Relaxed structures from a DFT study of an adlayer of CH3C on Al-terminated Al3Ta(110)

They can include metastable forms and reference structures, such as a clean host or a free molecule. Learned potentials proposed many of the starting structures, and made any amorphous part.

A slab (Al66C12H18Ta18), relaxed in rev-vdW-DF2 with the first 48 atoms held:
114
Lattice="10.8783 0 0 -2.7196 12.8247 0 0 0 25" pbc="T T F"
Al 1.36 2.138 6
Al 4.079 2.138 6
Al 6.799 2.138 6
Al 9.518 2.138 6
Al -1.36 6.412 6
Al 1.36 6.412 6
Al 4.079 6.412 6
Al 6.799 6.412 6
Al -1.36 10.687 6
Al 1.36 10.687 6
Al 4.079 10.687 6
Al 6.799 10.687 6
Al 0 0 7.36
Ta 2.72 0 7.36
Al 5.439 0 7.36
Ta 8.159 0 7.36
Ta 0 4.275 7.36
Al 2.72 4.275 7.36
Ta 5.439 4.275 7.36
Al 8.159 4.275 7.36
Al 0 8.55 7.36
Ta 2.72 8.55 7.36
Al 5.439 8.55 7.36
Ta 8.159 8.55 7.36
Al 1.36 2.138 8.72
Al 4.079 2.138 8.72
Al 6.799 2.138 8.72
Al 9.518 2.138 8.72
Al -1.36 6.412 8.72
Al 1.36 6.412 8.72
Al 4.079 6.412 8.72
Al 6.799 6.412 8.72
Al -1.36 10.687 8.72
Al 1.36 10.687 8.72
Al 4.079 10.687 8.72
Al 6.799 10.687 8.72
Ta 0 0 10.079
Al 2.72 0 10.079
Ta 5.439 0 10.079
Al 8.159 0 10.079
Al 0 4.275 10.079
Ta 2.72 4.275 10.079
Al 5.439 4.275 10.079
Ta 8.159 4.275 10.079
Ta 0 8.55 10.079
Al 2.72 8.55 10.079
Ta 5.439 8.55 10.079
Al 8.159 8.55 10.079
Al 6.8 2.147 11.396
Al 9.524 2.144 11.397
Al 6.798 6.411 11.44
Al 9.516 6.413 11.433
Al 1.363 10.697 11.398
Al 4.084 10.703 11.444
Al 1.365 2.13 11.45
Al 4.077 2.127 11.461
Al 1.359 6.421 11.458
Al 4.077 6.415 11.463
Al -1.367 10.691 11.457
Al 6.8 10.695 11.461
Al 5.437 8.563 12.834
Al 0.008 0.033 12.888
Al 5.435 0.02 12.911
Ta 2.724 0.063 12.863
Al 2.72 4.245 12.85
Ta -0.014 4.302 12.883
Ta 5.458 4.316 12.892
Al 8.161 4.26 12.892
Ta 2.714 8.508 12.893
Al -0.006 8.59 12.875
Ta 8.157 8.61 12.873
Ta 5.438 12.785 12.874
Al 6.829 2.127 14.055
Al 9.481 2.133 14.063
Al 6.872 6.5 14.135
Al 9.457 6.524 14.127
Al 1.35 10.712 14.064
Al 1.258 2.223 14.184
Al 4.181 2.196 14.174
Al 1.33 6.38 14.179
Al 4.081 6.362 14.197
Al 3.955 10.601 14.163
Al 6.807 10.684 14.188
Al -1.257 10.825 14.182
C 5.34 11.817 14.839
C 2.71 1.103 14.862
C -0.117 5.244 14.855
C 5.545 5.264 14.874
C 2.709 7.574 14.877
C 8.277 9.566 14.861
C 2.693 0.479 16.245
C 5.346 12.404 16.233
C -0.143 4.704 16.267
C 5.578 4.697 16.276
C 2.689 8.123 16.286
C 8.275 9.004 16.269
H 7.172 0.22 16.389
H 8.944 0.24 16.386
H 6.49 4.084 16.433
H 9.832 4.081 16.43
H 7.403 8.341 16.444
H -1.702 8.381 16.447
H 1.803 8.772 16.443
H 0.85 12.641 16.397
H -0.924 12.667 16.399
H 0.726 4.041 16.462
H 4.719 4.02 16.462
H 3.575 8.762 16.479
H -0.142 5.487 17.044
H 5.35 11.647 17.037
H 2.701 1.226 17.059
H 5.566 5.469 17.066
H 2.673 7.343 17.066
H 8.262 9.78 17.054

A slab (Al66C14H21Ta18), relaxed in rev-vdW-DF2 with the first 48 atoms held:
119
Lattice="10.8783 0 0 -2.7196 12.8247 0 0 0 25" pbc="T T F"
Al 1.36 2.138 6
Al 4.079 2.138 6
Al 6.799 2.138 6
Al 9.518 2.138 6
Al -1.36 6.412 6
Al 1.36 6.412 6
Al 4.079 6.412 6
Al 6.799 6.412 6
Al -1.36 10.687 6
Al 1.36 10.687 6
Al 4.079 10.687 6
Al 6.799 10.687 6
Al 0 0 7.36
Ta 2.72 0 7.36
Al 5.439 0 7.36
Ta 8.159 0 7.36
Ta 0 4.275 7.36
Al 2.72 4.275 7.36
Ta 5.439 4.275 7.36
Al 8.159 4.275 7.36
Al 0 8.55 7.36
Ta 2.72 8.55 7.36
Al 5.439 8.55 7.36
Ta 8.159 8.55 7.36
Al 1.36 2.138 8.72
Al 4.079 2.138 8.72
Al 6.799 2.138 8.72
Al 9.518 2.138 8.72
Al -1.36 6.412 8.72
Al 1.36 6.412 8.72
Al 4.079 6.412 8.72
Al 6.799 6.412 8.72
Al -1.36 10.687 8.72
Al 1.36 10.687 8.72
Al 4.079 10.687 8.72
Al 6.799 10.687 8.72
Ta 0 0 10.079
Al 2.72 0 10.079
Ta 5.439 0 10.079
Al 8.159 0 10.079
Al 0 4.275 10.079
Ta 2.72 4.275 10.079
Al 5.439 4.275 10.079
Ta 8.159 4.275 10.079
Ta 0 8.55 10.079
Al 2.72 8.55 10.079
Ta 5.439 8.55 10.079
Al 8.159 8.55 10.079
Al 1.36 2.148 11.437
Al 4.081 2.15 11.442
Al -1.356 6.416 11.428
Al 1.363 6.415 11.431
Al 4.077 6.419 11.441
Al 6.796 6.421 11.438
Al -1.364 10.704 11.437
Al 1.364 10.703 11.435
Al 6.804 2.123 11.469
Al 9.512 2.121 11.468
Al 4.058 10.734 11.478
Al 6.819 10.732 11.478
Ta 2.719 0.062 12.848
Ta 0.004 4.335 12.841
Al 8.159 4.322 12.849
Ta 5.436 4.354 12.845
Al 0.002 8.507 12.825
Al 5.435 8.562 12.83
Al 5.525 0.065 12.871
Al 10.786 0.06 12.868
Al 2.719 4.335 12.866
Ta 2.686 8.593 12.867
Ta 8.191 8.584 12.868
Ta 8.156 0.062 13.829
Al 1.337 2.267 14.139
Al 4.102 2.262 14.146
Al 1.408 6.491 14.15
Al 9.477 6.502 14.146
Al -1.315 10.89 14.141
Al 1.312 10.891 14.138
Al 6.709 2.392 14.192
Al 9.606 2.388 14.191
Al 4.02 6.498 14.158
Al 6.851 6.51 14.152
Al 4.004 10.577 14.221
Al 6.87 10.576 14.222
C 2.716 1.081 14.866
C -0.002 5.397 14.901
C 5.442 5.414 14.901
C 2.486 9.511 14.869
C 8.387 9.514 14.872
C 8.157 1.496 15.288
C 5.436 11.465 15.315
C 2.7 0.494 16.261
C -0.009 4.782 16.283
C 5.452 4.794 16.282
C 2.412 8.944 16.27
C 8.456 8.942 16.271
H 0.865 4.117 16.442
H 4.582 4.124 16.439
H 6.354 4.17 16.448
H -1.501 8.338 16.407
H 1.489 8.343 16.405
H -0.911 12.678 16.424
H 0.862 12.666 16.438
H 9.97 4.154 16.452
H 3.256 8.254 16.478
H 7.609 8.254 16.475
C 8.158 1.659 16.794
C 5.434 11.197 16.808
H 2.699 1.258 17.059
H 8.158 2.713 17.12
H 0.009 5.537 17.09
H 5.431 5.546 17.092
H 2.41 9.714 17.06
H 8.458 9.71 17.064
H 5.436 10.124 17.063
H 7.269 1.184 17.245
H 9.048 1.185 17.244
H 4.543 11.64 17.287
H 6.319 11.646 17.291

A slab (Al66C14H21Ta18), relaxed in rev-vdW-DF2 with the first 48 atoms held:
119
Lattice="10.8783 0 0 -2.7196 12.8247 0 0 0 25" pbc="T T F"
Al 1.36 2.138 6
Al 4.079 2.138 6
Al 6.799 2.138 6
Al 9.518 2.138 6
Al -1.36 6.412 6
Al 1.36 6.412 6
Al 4.079 6.412 6
Al 6.799 6.412 6
Al -1.36 10.687 6
Al 1.36 10.687 6
Al 4.079 10.687 6
Al 6.799 10.687 6
Al 0 0 7.36
Ta 2.72 0 7.36
Al 5.439 0 7.36
Ta 8.159 0 7.36
Ta 0 4.275 7.36
Al 2.72 4.275 7.36
Ta 5.439 4.275 7.36
Al 8.159 4.275 7.36
Al 0 8.55 7.36
Ta 2.72 8.55 7.36
Al 5.439 8.55 7.36
Ta 8.159 8.55 7.36
Al 1.36 2.138 8.72
Al 4.079 2.138 8.72
Al 6.799 2.138 8.72
Al 9.518 2.138 8.72
Al -1.36 6.412 8.72
Al 1.36 6.412 8.72
Al 4.079 6.412 8.72
Al 6.799 6.412 8.72
Al -1.36 10.687 8.72
Al 1.36 10.687 8.72
Al 4.079 10.687 8.72
Al 6.799 10.687 8.72
Ta 0 0 10.079
Al 2.72 0 10.079
Ta 5.439 0 10.079
Al 8.159 0 10.079
Al 0 4.275 10.079
Ta 2.72 4.275 10.079
Al 5.439 4.275 10.079
Ta 8.159 4.275 10.079
Ta 0 8.55 10.079
Al 2.72 8.55 10.079
Ta 5.439 8.55 10.079
Al 8.159 8.55 10.079
Al 1.371 2.147 11.436
Al 4.09 2.131 11.441
Al 6.789 2.131 11.44
Al 9.51 2.148 11.438
Al -1.359 6.431 11.381
Al 1.361 6.431 11.381
Al 4.077 10.703 11.445
Al 6.798 10.699 11.447
Al 4.097 6.426 11.454
Al 6.783 6.428 11.453
Al -1.366 10.704 11.454
Al 1.371 10.707 11.45
Al 2.818 4.297 12.832
Al 8.059 4.299 12.829
Al 0.006 0.005 12.877
Al 5.435 0.026 12.876
Ta 2.727 0.08 12.882
Ta 8.156 0.074 12.875
Ta -0.003 4.33 12.892
Ta 5.439 4.332 12.857
Ta 2.728 8.594 12.878
Al 5.438 8.612 12.882
Ta 8.152 8.598 12.886
Al 0 8.679 12.894
Al 4.145 2.218 14.145
Al 6.736 2.218 14.146
Al -1.342 6.509 14.057
Al 1.343 6.506 14.056
Al 1.275 2.198 14.195
Al 9.601 2.195 14.198
Al 4.04 6.558 14.163
Al 6.84 6.557 14.159
Al -1.309 10.774 14.174
Al 1.305 10.771 14.165
Al 4.132 10.813 14.168
Al 6.755 10.823 14.176
C 1.542 4.417 14.372
C 9.334 4.417 14.37
C 2.726 1.106 14.884
C 8.15 1.109 14.887
C 5.44 5.354 14.857
C 2.743 9.644 14.877
C 8.136 9.632 14.877
C 1.698 4.367 15.9
C 9.169 4.387 15.897
H 2.742 4.266 16.227
H 8.12 4.394 16.222
C 2.733 0.497 16.272
C 8.135 0.492 16.271
H 1.135 3.519 16.347
C 5.443 4.774 16.262
C 2.76 9.042 16.266
C 8.105 9.026 16.265
H 9.644 3.491 16.353
H 6.297 4.09 16.424
H 1.289 5.272 16.393
H 9.668 5.251 16.383
H 1.881 8.384 16.43
H 3.656 8.405 16.423
H 7.205 8.393 16.413
H 8.979 8.361 16.43
H -0.863 12.659 16.43
H 0.911 12.69 16.433
H 4.519 12.68 16.423
H 6.293 12.655 16.434
H 4.555 4.145 16.452
H 8.137 1.24 17.084
H 2.722 1.25 17.08
H 5.479 5.54 17.058
H 2.757 9.799 17.071
H 8.108 9.779 17.073

A slab (Al66C14H21Ta18), relaxed in rev-vdW-DF2 with the first 48 atoms held:
119
Lattice="10.8783 0 0 -2.7196 12.8247 0 0 0 25" pbc="T T F"
Al 1.36 2.138 6
Al 4.079 2.138 6
Al 6.799 2.138 6
Al 9.518 2.138 6
Al -1.36 6.412 6
Al 1.36 6.412 6
Al 4.079 6.412 6
Al 6.799 6.412 6
Al -1.36 10.687 6
Al 1.36 10.687 6
Al 4.079 10.687 6
Al 6.799 10.687 6
Al 0 0 7.36
Ta 2.72 0 7.36
Al 5.439 0 7.36
Ta 8.159 0 7.36
Ta 0 4.275 7.36
Al 2.72 4.275 7.36
Ta 5.439 4.275 7.36
Al 8.159 4.275 7.36
Al 0 8.55 7.36
Ta 2.72 8.55 7.36
Al 5.439 8.55 7.36
Ta 8.159 8.55 7.36
Al 1.36 2.138 8.72
Al 4.079 2.138 8.72
Al 6.799 2.138 8.72
Al 9.518 2.138 8.72
Al -1.36 6.412 8.72
Al 1.36 6.412 8.72
Al 4.079 6.412 8.72
Al 6.799 6.412 8.72
Al -1.36 10.687 8.72
Al 1.36 10.687 8.72
Al 4.079 10.687 8.72
Al 6.799 10.687 8.72
Ta 0 0 10.079
Al 2.72 0 10.079
Ta 5.439 0 10.079
Al 8.159 0 10.079
Al 0 4.275 10.079
Ta 2.72 4.275 10.079
Al 5.439 4.275 10.079
Ta 8.159 4.275 10.079
Ta 0 8.55 10.079
Al 2.72 8.55 10.079
Ta 5.439 8.55 10.079
Al 8.159 8.55 10.079
Al 1.356 2.13 11.433
Al 4.083 2.137 11.432
Al -1.354 6.427 11.448
Al 1.363 6.415 11.428
Al 4.076 6.414 11.434
Al -1.374 10.701 11.386
Al 1.369 10.697 11.446
Al 6.796 2.103 11.48
Al 9.512 2.101 11.464
Al 6.799 6.423 11.457
Al 4.064 10.735 11.489
Al 6.802 10.751 11.479
Al 2.715 4.271 12.832
Al 8.158 4.261 12.827
Ta 2.705 8.59 12.849
Al 5.438 8.582 12.822
Ta 2.711 0.05 12.85
Al 5.486 0.032 12.893
Al 10.819 0.029 12.89
Ta 0.018 4.319 12.862
Ta 5.417 4.333 12.872
Ta 8.172 8.512 12.891
Al 0.002 8.591 12.856
Ta 8.157 0.017 13.695
Al -1.344 10.72 14.04
Al 1.328 2.215 14.127
Al 4.104 2.239 14.14
Al 4.011 6.527 14.145
Al 1.412 6.55 14.132
Al 6.702 2.32 14.195
Al 9.617 2.316 14.164
Al -1.334 6.359 14.163
Al 6.792 6.372 14.183
Al 3.984 10.611 14.205
Al 6.955 10.562 14.195
Al 1.257 10.842 14.17
C 2.723 1.046 14.852
C 0.136 5.279 14.867
C 5.322 5.314 14.894
C 8.182 7.571 14.861
C 2.509 9.503 14.861
C 8.162 1.453 15.228
C 5.498 11.438 15.233
C 2.737 0.456 16.245
C 0.13 4.735 16.279
C 5.338 4.746 16.297
C 8.226 8.09 16.282
C 2.45 8.925 16.258
H 1.523 8.328 16.401
H -1.759 8.731 16.435
H -0.856 12.613 16.401
H 0.918 12.652 16.412
H -0.747 4.083 16.464
H 1.025 4.106 16.465
H 4.456 4.096 16.476
H 6.229 4.11 16.478
H 3.292 8.229 16.455
H 7.348 8.728 16.505
C 8.242 1.566 16.74
C 5.379 11.209 16.731
H 2.72 1.215 17.046
H 8.252 7.294 17.046
H 5.328 10.14 17.002
H 9.146 1.073 17.14
H 8.271 2.614 17.087
H 0.124 5.522 17.053
H 5.327 5.523 17.082
H 2.462 9.688 17.055
H 4.477 11.688 17.149
H 7.37 1.098 17.227
H 6.249 11.627 17.266

A slab (Al66C14H21Ta18), relaxed in rev-vdW-DF2 with the first 48 atoms held:
119
Lattice="10.8783 0 0 -2.7196 12.8247 0 0 0 25" pbc="T T F"
Al 1.36 2.138 6
Al 4.079 2.138 6
Al 6.799 2.138 6
Al 9.518 2.138 6
Al -1.36 6.412 6
Al 1.36 6.412 6
Al 4.079 6.412 6
Al 6.799 6.412 6
Al -1.36 10.687 6
Al 1.36 10.687 6
Al 4.079 10.687 6
Al 6.799 10.687 6
Al 0 0 7.36
Ta 2.72 0 7.36
Al 5.439 0 7.36
Ta 8.159 0 7.36
Ta 0 4.275 7.36
Al 2.72 4.275 7.36
Ta 5.439 4.275 7.36
Al 8.159 4.275 7.36
Al 0 8.55 7.36
Ta 2.72 8.55 7.36
Al 5.439 8.55 7.36
Ta 8.159 8.55 7.36
Al 1.36 2.138 8.72
Al 4.079 2.138 8.72
Al 6.799 2.138 8.72
Al 9.518 2.138 8.72
Al -1.36 6.412 8.72
Al 1.36 6.412 8.72
Al 4.079 6.412 8.72
Al 6.799 6.412 8.72
Al -1.36 10.687 8.72
Al 1.36 10.687 8.72
Al 4.079 10.687 8.72
Al 6.799 10.687 8.72
Ta 0 0 10.079
Al 2.72 0 10.079
Ta 5.439 0 10.079
Al 8.159 0 10.079
Al 0 4.275 10.079
Ta 2.72 4.275 10.079
Al 5.439 4.275 10.079
Ta 8.159 4.275 10.079
Ta 0 8.55 10.079
Al 2.72 8.55 10.079
Ta 5.439 8.55 10.079
Al 8.159 8.55 10.079
Al 1.366 2.13 11.433
Al 4.076 2.139 11.443
Al 9.515 2.129 11.45
Al 1.364 6.41 11.401
Al 9.515 6.417 11.405
Al 4.08 10.668 11.432
Al 6.796 10.669 11.43
Al 6.796 2.137 11.458
Al 4.074 6.41 11.464
Al 6.798 6.417 11.469
Al -1.354 10.684 11.454
Al 1.352 10.686 11.455
Ta 8.155 0.052 12.847
Al 5.418 0.004 12.86
Ta 0.009 4.225 12.869
Al 2.718 4.25 12.856
Ta 5.42 4.254 12.937
Al 8.153 4.271 12.853
Ta 2.672 8.482 12.869
Al 5.439 8.543 12.941
Ta 8.205 8.482 12.864
Al -0.001 8.561 12.88
Al -2.705 12.821 12.858
Ta -0.002 12.767 12.853
Al 1.428 2.018 14.148
Al 4.014 2.034 14.149
Al -1.306 6.276 14.081
Al 1.305 6.268 14.071
Al 4.043 10.776 14.134
Al 6.826 10.769 14.134
Al 6.776 2.165 14.195
Al 9.529 2.152 14.187
Al 4.079 6.35 14.191
Al 6.793 6.365 14.197
Al -1.424 10.606 14.164
Al 1.42 10.612 14.169
C 8.146 0.904 14.841
C 2.625 7.533 14.829
C 8.251 7.545 14.83
C 5.43 9.549 14.792
C 0.103 3.257 14.87
C 5.332 3.286 14.902
C -0.006 11.768 14.859
C 5.431 8.72 16.031
H 4.555 8.045 16.084
H 6.316 8.057 16.093
C 2.178 8.055 16.191
C 8.695 8.082 16.186
H -1.107 8.347 16.183
H 1.098 8.308 16.191
C 8.154 0.36 16.251
C 0.126 3.845 16.266
C 5.314 3.814 16.32
C -0.013 12.361 16.254
H 1.814 0.176 16.42
H 3.589 0.188 16.425
H -0.736 4.523 16.439
H 1.038 4.458 16.426
H 8.159 9.016 16.447
H 4.549 12.539 16.43
H 6.322 12.54 16.423
H 4.398 4.41 16.508
H 6.169 4.496 16.509
H 2.704 8.993 16.46
H 5.423 9.338 16.948
H 8.156 1.138 17.034
H 2.341 7.338 17.015
H 8.54 7.37 17.016
H 5.346 3.022 17.089
H 0.109 3.082 17.065
H -0.011 11.599 17.054

A slab (Al66C16H24Ta18), relaxed in rev-vdW-DF2 with the first 48 atoms held:
124
Lattice="10.8783 0 0 -2.7196 12.8247 0 0 0 25" pbc="T T F"
Al 1.36 2.138 6
Al 4.079 2.138 6
Al 6.799 2.138 6
Al 9.518 2.138 6
Al -1.36 6.412 6
Al 1.36 6.412 6
Al 4.079 6.412 6
Al 6.799 6.412 6
Al -1.36 10.687 6
Al 1.36 10.687 6
Al 4.079 10.687 6
Al 6.799 10.687 6
Al 0 0 7.36
Ta 2.72 0 7.36
Al 5.439 0 7.36
Ta 8.159 0 7.36
Ta 0 4.275 7.36
Al 2.72 4.275 7.36
Ta 5.439 4.275 7.36
Al 8.159 4.275 7.36
Al 0 8.55 7.36
Ta 2.72 8.55 7.36
Al 5.439 8.55 7.36
Ta 8.159 8.55 7.36
Al 1.36 2.138 8.72
Al 4.079 2.138 8.72
Al 6.799 2.138 8.72
Al 9.518 2.138 8.72
Al -1.36 6.412 8.72
Al 1.36 6.412 8.72
Al 4.079 6.412 8.72
Al 6.799 6.412 8.72
Al -1.36 10.687 8.72
Al 1.36 10.687 8.72
Al 4.079 10.687 8.72
Al 6.799 10.687 8.72
Ta 0 0 10.079
Al 2.72 0 10.079
Ta 5.439 0 10.079
Al 8.159 0 10.079
Al 0 4.275 10.079
Ta 2.72 4.275 10.079
Al 5.439 4.275 10.079
Ta 8.159 4.275 10.079
Ta 0 8.55 10.079
Al 2.72 8.55 10.079
Ta 5.439 8.55 10.079
Al 8.159 8.55 10.079
Al 1.369 2.134 11.434
Al 4.09 2.119 11.443
Al 6.783 2.127 11.433
Al 9.515 2.14 11.429
Al -1.354 6.439 11.422
Al 1.356 6.438 11.429
Al 4.097 6.422 11.448
Al 6.783 6.422 11.442
Al 4.072 10.702 11.401
Al 6.802 10.698 11.406
Al -1.356 10.691 11.468
Al 1.364 10.695 11.467
Ta 8.149 0.063 12.84
Al 2.82 4.242 12.843
Al 8.055 4.247 12.83
Al 0.008 0.007 12.862
Ta 2.73 0.045 12.896
Al 5.43 0.038 12.865
Ta -0.001 4.272 12.871
Ta 5.436 4.327 12.873
Ta 2.771 8.614 12.869
Al 5.44 8.59 12.863
Ta 8.11 8.614 12.864
Al 0 8.56 12.998
Al 6.725 2.197 14.149
Al 9.438 6.415 14.138
Al 6.812 6.553 14.137
Al 4.13 10.857 14.076
Al 6.754 10.865 14.092
Al 1.268 2.14 14.19
Al 9.604 2.148 14.195
Al 4.143 2.186 14.153
Al 1.452 6.4 14.153
Al 4.078 6.556 14.152
Al -1.354 10.745 14.189
Al 1.34 10.747 14.186
C 1.523 4.338 14.38
C 9.345 4.353 14.367
C 5.449 5.307 14.849
C 2.82 9.586 14.829
C 8.048 9.566 14.829
C 2.724 1.074 14.896
C 8.141 1.093 14.878
C 0.008 7.49 14.853
C 1.685 4.226 15.909
C 9.153 4.299 15.896
C 0 8.378 16.057
H 0.879 9.05 16.093
H -0.878 9.052 16.079
C 8.111 0.439 16.244
H 2.698 3.921 16.208
H 8.098 4.357 16.197
H 4.338 8.827 16.206
H 6.543 8.773 16.199
C 7.623 9.026 16.189
C 3.256 9.07 16.195
C 2.733 0.467 16.284
H 9.561 3.367 16.343
H 0.986 3.479 16.339
C 5.455 4.802 16.283
H 6.156 3.955 16.413
H 9.692 5.122 16.404
H 1.459 5.174 16.435
H 8.153 8.085 16.44
H -0.858 12.62 16.438
H 4.487 12.633 16.378
H 6.261 12.59 16.398
H 0.916 12.667 16.45
H 2.736 8.128 16.461
H 4.47 4.41 16.588
H 5.73 5.576 17.022
H -0.009 7.806 17.004
H 7.794 9.732 17.021
H 3.08 9.787 17.017
H 2.711 1.219 17.093
H 8.115 1.167 17.076

A slab (Al66C16H24Ta18), relaxed in rev-vdW-DF2 with the first 48 atoms held:
124
Lattice="10.8783 0 0 -2.7196 12.8247 0 0 0 25" pbc="T T F"
Al 1.36 2.138 6
Al 4.079 2.138 6
Al 6.799 2.138 6
Al 9.518 2.138 6
Al -1.36 6.412 6
Al 1.36 6.412 6
Al 4.079 6.412 6
Al 6.799 6.412 6
Al -1.36 10.687 6
Al 1.36 10.687 6
Al 4.079 10.687 6
Al 6.799 10.687 6
Al 0 0 7.36
Ta 2.72 0 7.36
Al 5.439 0 7.36
Ta 8.159 0 7.36
Ta 0 4.275 7.36
Al 2.72 4.275 7.36
Ta 5.439 4.275 7.36
Al 8.159 4.275 7.36
Al 0 8.55 7.36
Ta 2.72 8.55 7.36
Al 5.439 8.55 7.36
Ta 8.159 8.55 7.36
Al 1.36 2.138 8.72
Al 4.079 2.138 8.72
Al 6.799 2.138 8.72
Al 9.518 2.138 8.72
Al -1.36 6.412 8.72
Al 1.36 6.412 8.72
Al 4.079 6.412 8.72
Al 6.799 6.412 8.72
Al -1.36 10.687 8.72
Al 1.36 10.687 8.72
Al 4.079 10.687 8.72
Al 6.799 10.687 8.72
Ta 0 0 10.079
Al 2.72 0 10.079
Ta 5.439 0 10.079
Al 8.159 0 10.079
Al 0 4.275 10.079
Ta 2.72 4.275 10.079
Al 5.439 4.275 10.079
Ta 8.159 4.275 10.079
Ta 0 8.55 10.079
Al 2.72 8.55 10.079
Ta 5.439 8.55 10.079
Al 8.159 8.55 10.079
Al 1.36 2.133 11.423
Al 4.079 2.133 11.424
Al 6.799 2.133 11.423
Al 9.519 2.134 11.423
Al -1.361 6.438 11.467
Al 1.361 6.439 11.467
Al 4.079 6.438 11.467
Al 6.8 6.438 11.467
Al -1.342 10.638 11.473
Al 1.344 10.637 11.473
Al 4.096 10.637 11.474
Al 6.784 10.637 11.474
Al 0 0.051 12.8
Al 5.439 0.052 12.801
Ta 0 4.2 12.813
Al 2.72 4.191 12.833
Ta 5.44 4.2 12.813
Al 8.159 4.191 12.833
Al 0.001 8.469 12.882
Al 5.441 8.469 12.883
Ta 0.001 12.815 12.865
Ta 5.44 12.815 12.864
Ta 2.722 8.47 13.647
Ta 8.161 8.47 13.65
Al 1.415 2.076 14.147
Al 4.024 2.076 14.148
Al 6.854 2.075 14.146
Al 9.464 2.074 14.147
Al -1.298 6.145 14.151
Al 1.299 6.146 14.15
Al 4.142 6.145 14.151
Al 6.738 6.146 14.151
Al -1.331 10.766 14.172
Al 1.334 10.766 14.171
Al 4.109 10.766 14.172
Al 6.772 10.767 14.173
C -0.001 3.109 14.93
C 5.44 3.109 14.93
C 0.001 12 14.884
C 5.44 12.002 14.884
C 2.719 7.056 15.203
C 8.159 7.056 15.204
C 2.721 9.832 15.231
C 8.159 9.833 15.233
C -0.002 3.749 16.301
C 5.442 3.75 16.3
C 0.002 12.539 16.294
C 5.438 12.548 16.291
H 1.834 0.356 16.479
H 3.605 0.361 16.477
H 7.27 0.365 16.473
H 9.041 0.372 16.471
H -0.892 4.391 16.463
H 0.883 4.399 16.461
H 4.555 4.396 16.463
H 6.33 4.396 16.459
C 2.721 6.931 16.715
C 8.161 6.929 16.716
C 2.72 10.064 16.73
C 8.16 10.064 16.732
H 2.719 5.879 17.05
H 8.162 5.876 17.049
H 2.722 11.133 17
H 8.156 11.133 17.002
H 0.001 3.001 17.114
H 5.444 3.003 17.115
H 0.004 11.757 17.072
H 5.442 11.769 17.073
H 1.835 7.408 17.168
H 3.614 7.402 17.162
H 7.272 7.402 17.168
H 9.051 7.402 17.165
H -1.83 9.617 17.208
H 1.831 9.615 17.205
H 3.606 9.612 17.208
H 7.273 9.611 17.209

A slab (Al66C16H24Ta18), relaxed in rev-vdW-DF2 with the first 48 atoms held:
124
Lattice="10.8783 0 0 -2.7196 12.8247 0 0 0 25" pbc="T T F"
Al 1.36 2.138 6
Al 4.079 2.138 6
Al 6.799 2.138 6
Al 9.518 2.138 6
Al -1.36 6.412 6
Al 1.36 6.412 6
Al 4.079 6.412 6
Al 6.799 6.412 6
Al -1.36 10.687 6
Al 1.36 10.687 6
Al 4.079 10.687 6
Al 6.799 10.687 6
Al 0 0 7.36
Ta 2.72 0 7.36
Al 5.439 0 7.36
Ta 8.159 0 7.36
Ta 0 4.275 7.36
Al 2.72 4.275 7.36
Ta 5.439 4.275 7.36
Al 8.159 4.275 7.36
Al 0 8.55 7.36
Ta 2.72 8.55 7.36
Al 5.439 8.55 7.36
Ta 8.159 8.55 7.36
Al 1.36 2.138 8.72
Al 4.079 2.138 8.72
Al 6.799 2.138 8.72
Al 9.518 2.138 8.72
Al -1.36 6.412 8.72
Al 1.36 6.412 8.72
Al 4.079 6.412 8.72
Al 6.799 6.412 8.72
Al -1.36 10.687 8.72
Al 1.36 10.687 8.72
Al 4.079 10.687 8.72
Al 6.799 10.687 8.72
Ta 0 0 10.079
Al 2.72 0 10.079
Ta 5.439 0 10.079
Al 8.159 0 10.079
Al 0 4.275 10.079
Ta 2.72 4.275 10.079
Al 5.439 4.275 10.079
Ta 8.159 4.275 10.079
Ta 0 8.55 10.079
Al 2.72 8.55 10.079
Ta 5.439 8.55 10.079
Al 8.159 8.55 10.079
Al 1.362 6.413 11.418
Al 4.078 6.41 11.418
Al 6.801 6.419 11.443
Al 9.513 6.422 11.441
Al 1.357 2.1 11.453
Al 4.086 2.1 11.464
Al 6.793 2.098 11.469
Al 9.518 2.097 11.459
Al -1.375 10.746 11.459
Al 1.373 10.73 11.479
Al 4.064 10.729 11.48
Al 6.813 10.745 11.459
Ta 0.014 4.335 12.843
Al 2.721 4.294 12.81
Al 8.155 4.295 12.818
Al 0 8.531 12.796
Al 5.437 8.528 12.796
Al 0.001 0.057 12.865
Al 5.436 0.053 12.911
Ta 5.425 4.327 12.854
Ta 8.156 8.505 12.869
Ta 2.718 8.574 12.852
Ta 2.704 0.031 13.573
Ta 8.171 0.032 13.567
Al 1.293 2.349 14.134
Al 4.14 2.318 14.143
Al 9.594 2.34 14.137
Al 1.427 6.507 14.13
Al 4.01 6.506 14.135
Al -1.437 10.528 14.138
Al 6.873 10.531 14.137
Al 6.726 2.313 14.151
Al 6.795 6.349 14.174
Al 9.518 6.349 14.174
Al 1.393 10.637 14.175
Al 4.04 10.647 14.173
C 0.116 5.304 14.883
C 5.32 5.302 14.887
C 8.157 7.568 14.858
C 2.722 9.385 14.872
C 2.699 1.449 15.177
C 8.178 1.457 15.174
C -0.087 11.491 15.19
C 5.523 11.498 15.187
C 0.113 4.747 16.29
C 5.328 4.745 16.295
C 8.158 8.075 16.285
C 2.725 8.836 16.278
H -0.746 4.067 16.466
H 1.025 4.149 16.489
H 4.426 4.13 16.49
H 6.198 4.08 16.473
H 1.846 8.181 16.456
H 3.616 8.199 16.46
H -1.833 8.71 16.484
H 7.274 8.713 16.484
C 2.663 1.563 16.691
C 8.216 1.575 16.689
C 0.015 11.297 16.693
C 5.418 11.307 16.691
H 2.652 2.614 17.03
H 8.231 2.628 17.021
H 8.157 7.27 17.04
H 0.039 10.232 16.981
H 5.393 10.243 16.981
H 1.763 1.088 17.121
H 9.116 1.101 17.119
H 0.073 5.531 17.067
H 5.352 5.528 17.073
H 2.715 9.612 17.063
H 0.923 11.761 17.116
H 4.509 11.772 17.109
H 3.542 1.093 17.163
H 7.338 1.109 17.167
H -0.851 11.74 17.213
H 6.283 11.752 17.211
